Relaxed structures from a DFT study of Rh(cyclo[C(CH2)CHCHCHCH])(chd) adsorbed on Rh(211)

They can include metastable forms and reference structures, such as a clean host or a free molecule. Learned potentials proposed many of the starting structures, and made any amorphous part.

A slab (C12H14Rh121), relaxed in rev-vdW-DF2 with the first 60 atoms held:
147
Lattice="13.4753 0 0 -2.6951 13.2031 0 0 0 25" pbc="T T F"
Rh 6.738 0 6
Rh -0.27 1.32 6
Rh 6.199 2.641 6
Rh -0.808 3.961 6
Rh 5.66 5.281 6
Rh -1.347 6.601 6
Rh 5.121 7.922 6
Rh -1.887 9.242 6
Rh 4.582 10.562 6
Rh -2.426 11.883 6
Rh 2.156 0.44 6.778
Rh 8.624 1.76 6.778
Rh 1.617 3.081 6.778
Rh 8.085 4.401 6.778
Rh 1.078 5.721 6.778
Rh 7.546 7.042 6.778
Rh 0.539 8.362 6.778
Rh 7.007 9.682 6.778
Rh 0 11.002 6.778
Rh 6.468 12.323 6.778
Rh 11.05 0.88 7.556
Rh 4.043 2.2 7.556
Rh 10.511 3.521 7.556
Rh 3.504 4.841 7.556
Rh 9.972 6.161 7.556
Rh 2.965 7.482 7.556
Rh 9.433 8.802 7.556
Rh 2.426 10.122 7.556
Rh 8.894 11.443 7.556
Rh 1.887 12.763 7.556
Rh 0 0 8.334
Rh 6.468 1.32 8.334
Rh -0.539 2.641 8.334
Rh 5.929 3.961 8.334
Rh -1.078 5.281 8.334
Rh 5.39 6.601 8.334
Rh -1.617 7.922 8.334
Rh 4.851 9.242 8.334
Rh -2.156 10.562 8.334
Rh 4.312 11.883 8.334
Rh 8.894 0.44 9.112
Rh 1.887 1.76 9.112
Rh 8.355 3.081 9.112
Rh 1.347 4.401 9.112
Rh 7.816 5.721 9.112
Rh 0.808 7.042 9.112
Rh 7.277 8.362 9.112
Rh 0.27 9.682 9.112
Rh 6.738 11.002 9.112
Rh -0.269 12.323 9.112
Rh 4.312 0.88 9.89
Rh 10.78 2.2 9.89
Rh 3.773 3.521 9.89
Rh 10.241 4.841 9.89
Rh 3.234 6.161 9.89
Rh 9.702 7.482 9.89
Rh 2.695 8.802 9.89
Rh 9.163 10.122 9.89
Rh 2.156 11.443 9.89
Rh 8.624 12.763 9.89
Rh 13.197 1.321 10.648
Rh 5.637 5.277 10.649
Rh 11.029 11.88 10.65
Rh 6.177 2.642 10.652
Rh 12.649 3.957 10.655
Rh 12.108 6.596 10.652
Rh 5.098 7.92 10.659
Rh 11.567 9.238 10.653
Rh 4.56 10.56 10.661
Rh 4.023 13.201 10.668
Rh 2.138 0.432 11.392
Rh 8.598 1.745 11.424
Rh 1.595 3.072 11.404
Rh 8.058 4.385 11.398
Rh 1.052 5.717 11.399
Rh 7.514 7.033 11.392
Rh 0.511 8.354 11.39
Rh 6.97 9.683 11.4
Rh -0.028 11 11.394
Rh 6.441 12.331 11.416
Rh 11.041 0.88 12.172
Rh 4.047 2.182 12.201
Rh 10.517 3.504 12.198
Rh 3.503 4.843 12.19
Rh 9.97 6.15 12.178
Rh 2.968 7.498 12.195
Rh 9.426 8.807 12.172
Rh 2.42 10.127 12.186
Rh 8.884 11.469 12.189
Rh 1.885 12.76 12.194
Rh 0.012 0.022 13.017
Rh 6.462 1.343 13.031
Rh 12.924 2.649 13.029
Rh 5.928 3.97 13.029
Rh -1.068 5.283 13.035
Rh 5.387 6.606 13.034
Rh 11.843 7.912 13.034
Rh 4.834 9.242 13.046
Rh 11.317 10.564 13.034
Rh 4.338 11.88 13.048
Rh 1.882 1.762 13.694
Rh 8.345 3.108 13.694
Rh 1.34 4.398 13.699
Rh 7.797 5.731 13.693
Rh 0.802 7.042 13.698
Rh 7.264 8.354 13.694
Rh 0.224 9.65 13.662
Rh 6.739 10.97 13.697
Rh -0.315 12.337 13.669
Rh 8.872 0.397 13.901
Rh 3.716 3.518 14.426
Rh 10.191 4.869 14.41
Rh 3.18 6.145 14.418
Rh 9.64 7.479 14.411
Rh 9.119 10.096 14.408
Rh 8.664 12.718 14.41
Rh 10.742 2.238 14.486
Rh 2.588 8.815 14.52
Rh 2.066 11.409 14.45
Rh 4.254 0.866 14.567
Rh 6.633 0.084 15.326
H 7.906 2.881 15.758
C 9.156 0.23 16.121
C 10.488 0.865 16.169
H 0.043 11.239 16.321
C 1.026 11.717 16.309
H 11.36 0.175 16.365
H 6.494 12.362 16.357
C 2.496 9.576 16.519
C 1.218 13.16 16.54
C 10.637 2.23 16.6
C 2.274 11.02 16.566
C 8.003 0.928 16.705
C 8.092 2.439 16.771
H 3.092 0.585 16.9
H 1.639 8.975 16.861
H 11.623 2.526 16.978
H 3.447 9.254 16.967
C 3.242 12.036 17.005
C 5.275 0.105 17.062
H 9.541 4.017 17.127
C 9.466 2.922 17.263
H 7.291 2.852 17.404
H 4.133 11.756 17.57
H 7.71 0.5 17.677
H 5.56 0.943 17.696
H 9.546 2.742 18.355

A slab (C12H14Rh121), relaxed in rev-vdW-DF2 with the first 60 atoms held:
147
Lattice="13.4753 0 0 -2.6951 13.2031 0 0 0 25" pbc="T T F"
Rh 6.738 0 6
Rh -0.27 1.32 6
Rh 6.199 2.641 6
Rh -0.808 3.961 6
Rh 5.66 5.281 6
Rh -1.347 6.601 6
Rh 5.121 7.922 6
Rh -1.887 9.242 6
Rh 4.582 10.562 6
Rh -2.426 11.883 6
Rh 2.156 0.44 6.778
Rh 8.624 1.76 6.778
Rh 1.617 3.081 6.778
Rh 8.085 4.401 6.778
Rh 1.078 5.721 6.778
Rh 7.546 7.042 6.778
Rh 0.539 8.362 6.778
Rh 7.007 9.682 6.778
Rh 0 11.002 6.778
Rh 6.468 12.323 6.778
Rh 11.05 0.88 7.556
Rh 4.043 2.2 7.556
Rh 10.511 3.521 7.556
Rh 3.504 4.841 7.556
Rh 9.972 6.161 7.556
Rh 2.965 7.482 7.556
Rh 9.433 8.802 7.556
Rh 2.426 10.122 7.556
Rh 8.894 11.443 7.556
Rh 1.887 12.763 7.556
Rh 0 0 8.334
Rh 6.468 1.32 8.334
Rh -0.539 2.641 8.334
Rh 5.929 3.961 8.334
Rh -1.078 5.281 8.334
Rh 5.39 6.601 8.334
Rh -1.617 7.922 8.334
Rh 4.851 9.242 8.334
Rh -2.156 10.562 8.334
Rh 4.312 11.883 8.334
Rh 8.894 0.44 9.112
Rh 1.887 1.76 9.112
Rh 8.355 3.081 9.112
Rh 1.347 4.401 9.112
Rh 7.816 5.721 9.112
Rh 0.808 7.042 9.112
Rh 7.277 8.362 9.112
Rh 0.27 9.682 9.112
Rh 6.738 11.002 9.112
Rh -0.269 12.323 9.112
Rh 4.312 0.88 9.89
Rh 10.78 2.2 9.89
Rh 3.773 3.521 9.89
Rh 10.241 4.841 9.89
Rh 3.234 6.161 9.89
Rh 9.702 7.482 9.89
Rh 2.695 8.802 9.89
Rh 9.163 10.122 9.89
Rh 2.156 11.443 9.89
Rh 8.624 12.763 9.89
Rh 6.712 0.003 10.648
Rh 13.199 1.321 10.648
Rh 6.174 2.653 10.646
Rh 12.657 3.958 10.645
Rh 12.11 6.601 10.65
Rh 5.098 7.912 10.648
Rh 4.561 10.547 10.633
Rh 5.639 5.267 10.671
Rh 11.574 9.243 10.652
Rh 11.034 11.885 10.655
Rh 2.138 0.435 11.406
Rh 8.585 1.756 11.416
Rh 1.59 3.076 11.404
Rh 8.045 4.38 11.422
Rh 1.045 5.722 11.399
Rh 7.514 7.027 11.388
Rh 0.512 8.366 11.4
Rh 6.971 9.675 11.392
Rh -0.027 11.01 11.405
Rh 6.43 12.32 11.402
Rh 11.043 0.877 12.166
Rh 4.051 2.198 12.193
Rh 10.488 3.51 12.177
Rh 3.498 4.849 12.184
Rh 9.966 6.158 12.169
Rh 2.968 7.478 12.2
Rh 9.435 8.806 12.169
Rh 2.419 10.133 12.193
Rh 8.891 11.444 12.171
Rh 1.885 12.775 12.208
Rh 0 0 13.043
Rh 6.475 1.308 13.016
Rh 12.909 2.642 13.034
Rh 12.368 5.286 13.023
Rh 5.396 6.61 13.021
Rh 11.854 7.924 13.032
Rh 4.843 9.232 13.009
Rh -2.148 10.571 13.039
Rh 4.322 11.851 12.969
Rh 5.94 3.974 13.235
Rh 1.843 1.747 13.694
Rh 1.26 4.414 13.686
Rh 7.839 5.757 13.692
Rh 0.776 7.051 13.695
Rh 7.276 8.362 13.69
Rh 0.244 9.691 13.696
Rh 6.743 10.983 13.704
Rh -0.265 12.341 13.718
Rh 8.898 0.409 13.763
Rh 8.333 3.028 13.821
Rh 10.748 2.175 14.417
Rh 3.61 3.524 14.403
Rh 10.211 4.838 14.413
Rh 3.147 6.166 14.42
Rh 9.667 7.484 14.414
Rh 9.128 10.108 14.41
Rh 8.587 12.738 14.412
Rh 4.308 0.972 14.53
Rh 2.621 8.815 14.473
Rh 2.112 11.42 14.508
Rh 4.018 13.152 15.226
C 6.273 4.013 15.434
H 5.599 10.571 15.432
C 7.308 2.994 15.707
H 6.515 5.066 15.654
C 4.991 3.511 15.98
C 6.613 1.782 16.256
C 5.154 2.074 16.268
H 8.188 3.322 16.282
C 3.894 4.362 16.354
H 4.95 8.493 16.43
C 3.052 9.561 16.414
H 4.114 5.438 16.475
C 5.381 10.614 16.538
C 2.478 10.899 16.564
H 2.385 8.767 16.809
C 4.498 9.403 16.858
H 1.434 10.945 16.903
C 4.741 11.928 16.904
H 3.117 3.988 17.025
H 6.361 10.516 17.028
C 3.33 12.011 16.986
H 4.526 1.63 17.052
H 7.044 1.428 17.206
H 5.346 12.612 17.507
H 2.86 12.775 17.612
H 4.485 9.264 17.959

A slab (C12H14Rh121), relaxed in rev-vdW-DF2 with the first 60 atoms held:
147
Lattice="13.4753 0 0 -2.6951 13.2031 0 0 0 25" pbc="T T F"
Rh 6.738 0 6
Rh -0.27 1.32 6
Rh 6.199 2.641 6
Rh -0.808 3.961 6
Rh 5.66 5.281 6
Rh -1.347 6.601 6
Rh 5.121 7.922 6
Rh -1.887 9.242 6
Rh 4.582 10.562 6
Rh -2.426 11.883 6
Rh 2.156 0.44 6.778
Rh 8.624 1.76 6.778
Rh 1.617 3.081 6.778
Rh 8.085 4.401 6.778
Rh 1.078 5.721 6.778
Rh 7.546 7.042 6.778
Rh 0.539 8.362 6.778
Rh 7.007 9.682 6.778
Rh 0 11.002 6.778
Rh 6.468 12.323 6.778
Rh 11.05 0.88 7.556
Rh 4.043 2.2 7.556
Rh 10.511 3.521 7.556
Rh 3.504 4.841 7.556
Rh 9.972 6.161 7.556
Rh 2.965 7.482 7.556
Rh 9.433 8.802 7.556
Rh 2.426 10.122 7.556
Rh 8.894 11.443 7.556
Rh 1.887 12.763 7.556
Rh 0 0 8.334
Rh 6.468 1.32 8.334
Rh -0.539 2.641 8.334
Rh 5.929 3.961 8.334
Rh -1.078 5.281 8.334
Rh 5.39 6.601 8.334
Rh -1.617 7.922 8.334
Rh 4.851 9.242 8.334
Rh -2.156 10.562 8.334
Rh 4.312 11.883 8.334
Rh 8.894 0.44 9.112
Rh 1.887 1.76 9.112
Rh 8.355 3.081 9.112
Rh 1.347 4.401 9.112
Rh 7.816 5.721 9.112
Rh 0.808 7.042 9.112
Rh 7.277 8.362 9.112
Rh 0.27 9.682 9.112
Rh 6.738 11.002 9.112
Rh -0.269 12.323 9.112
Rh 4.312 0.88 9.89
Rh 10.78 2.2 9.89
Rh 3.773 3.521 9.89
Rh 10.241 4.841 9.89
Rh 3.234 6.161 9.89
Rh 9.702 7.482 9.89
Rh 2.695 8.802 9.89
Rh 9.163 10.122 9.89
Rh 2.156 11.443 9.89
Rh 8.624 12.763 9.89
Rh 12.648 3.96 10.65
Rh 12.109 6.597 10.647
Rh 5.103 7.914 10.649
Rh 6.718 0.002 10.665
Rh 13.195 1.319 10.653
Rh 6.182 2.637 10.666
Rh 5.643 5.274 10.655
Rh 11.568 9.24 10.651
Rh 4.562 10.559 10.657
Rh 11.029 11.882 10.662
Rh 2.144 0.434 11.393
Rh 8.604 1.758 11.442
Rh 1.601 3.072 11.387
Rh 8.061 4.38 11.42
Rh 1.05 5.715 11.39
Rh 7.516 7.028 11.394
Rh 0.504 8.359 11.396
Rh 6.978 9.687 11.4
Rh -0.027 11.006 11.403
Rh 6.441 12.33 11.418
Rh 11.046 0.876 12.179
Rh 4.048 2.183 12.211
Rh 10.506 3.511 12.184
Rh 3.506 4.834 12.181
Rh 9.972 6.155 12.166
Rh 2.959 7.488 12.178
Rh 9.426 8.817 12.172
Rh 2.416 10.125 12.184
Rh 8.891 11.475 12.208
Rh 1.88 12.771 12.213
Rh 0.01 0.023 13.033
Rh 6.471 1.353 13.023
Rh -0.541 2.652 13.015
Rh 5.932 3.958 13.029
Rh -1.076 5.28 13.034
Rh 5.39 6.6 13.036
Rh 11.843 7.911 13.028
Rh 4.847 9.228 13.023
Rh 11.317 10.562 13.039
Rh 4.321 11.839 13
Rh 1.863 1.777 13.673
Rh 1.328 4.406 13.688
Rh 7.8 5.733 13.692
Rh 0.786 7.036 13.688
Rh 7.258 8.351 13.691
Rh 0.251 9.669 13.683
Rh 6.741 10.967 13.698
Rh -0.292 12.31 13.695
Rh 8.834 0.4 13.862
Rh 8.357 3.123 13.854
Rh 10.78 2.213 14.414
Rh 3.701 3.538 14.415
Rh 10.22 4.904 14.407
Rh 3.169 6.151 14.409
Rh 9.646 7.487 14.406
Rh 2.627 8.767 14.413
Rh 9.12 10.079 14.411
Rh 2.109 11.376 14.504
Rh 8.598 12.74 14.488
Rh 4.214 0.913 14.575
Rh 3.867 13.115 15.198
H -0.863 12.409 15.694
C 9.024 0.458 15.996
C 8.447 2.96 16.004
C 9.411 1.883 16.168
H 7.401 2.682 16.204
C 7.527 12.848 16.335
H 8.079 0.163 16.529
C 3.215 0.707 16.492
C 10.812 1.923 16.531
H 8.722 3.916 16.472
C 11.299 0.552 16.6
C 1.947 11.435 16.617
C -0.304 12.651 16.646
H 2.671 1.642 16.665
C 4.606 0.717 16.808
H -0.01 10.503 16.797
H 7.446 11.845 16.756
C 2.678 12.688 16.907
H 11.327 2.769 16.99
H 2.493 10.542 16.957
H 12.251 0.279 17.055
C 0.5 11.431 17.099
H 5.055 1.642 17.181
H -1.129 12.852 17.355
H 3.482 12.659 17.66
H 0.531 11.43 18.209
